Relaxed crystal structures

LiFe(PO4)F (P-1), relaxed in r2SCAN+U:
{"group": "P-1", "cell": {"a": 5.142, "b": 5.301, "c": 7.282, "alpha": 106.68, "beta": 108.83, "gamma": 98.03}, "sites": [["Li", "2i", 0.2675, 0.616, 0.1883], ["Fe", "1a", 0, 0, 0], ["Fe", "1b", 0, 0, 0.5], ["P", "2i", 0.3214, 0.6395, 0.7643], ["O", "2i", 0.1186, 0.6588, 0.8843], ["F", "2i", 0.1325, 0.9326, 0.265], ["O", "2i", 0.2476, 0.7832, 0.6086], ["O", "2i", 0.3133, 0.3395, 0.6613], ["O", "2i", 0.3697, 0.2385, 0.0772]]}

BeFe2(SO4)F4 (Amm2), relaxed in r2SCAN+U:
{"group": "Amm2", "cell": {"a": 6.598, "b": 5.31, "c": 7.934}, "sites": [["Fe", "4c", 0.2477, 0, 0], ["S", "2a", 0, 0, 0.3521], ["O", "4c", 0.1857, 0, 0.2505], ["O", "4d", 0, 0.2296, 0.461], ["Be", "2b", 0.5, 0, 0.6482], ["F", "4c", 0.3082, 0, 0.7566], ["F", "4e", 0.5, 0.2444, 0.5365]]}
